Relaxed crystal structures

K3DySb2O6 (P-3m1), relaxed in r2SCAN:
{"group": "P-3m1", "cell": {"a": 6.048, "c": 7.09}, "sites": [["K", "1a", 0, 0, 0], ["K", "2d", "1/3", "2/3", 0.3551], ["Dy", "1b", 0, 0, 0.5], ["Sb", "2d", "1/3", "2/3", 0.8239], ["O", "6i", 0.1724, 0.8276, 0.6901]]}

K2CaP2O6 (C2/m), relaxed in r2SCAN:
{"group": "C2/m", "cell": {"a": 9.994, "b": 5.746, "c": 6.703, "beta": 122.56}, "sites": [["K", "4i", 0.2148, 0, 0.6942], ["Ca", "2a", 0, 0, 0], ["P", "4i", 0.4554, 0, 0.3117], ["O", "4i", 0.2742, 0, 0.1775], ["O", "8j", 0.0211, 0.2785, 0.2672]]}

K2CaP2O6 (R-3m), relaxed in r2SCAN:
{"group": "R-3m", "cell": {"a": 5.753, "c": 17.325}, "sites": [["Ca", "3a", 0, 0, 0], ["K", "6c", 0, 0, 0.2234], ["P", "6c", 0, 0, 0.4375], ["O", "18h", 0.1857, 0.8143, 0.08]]}
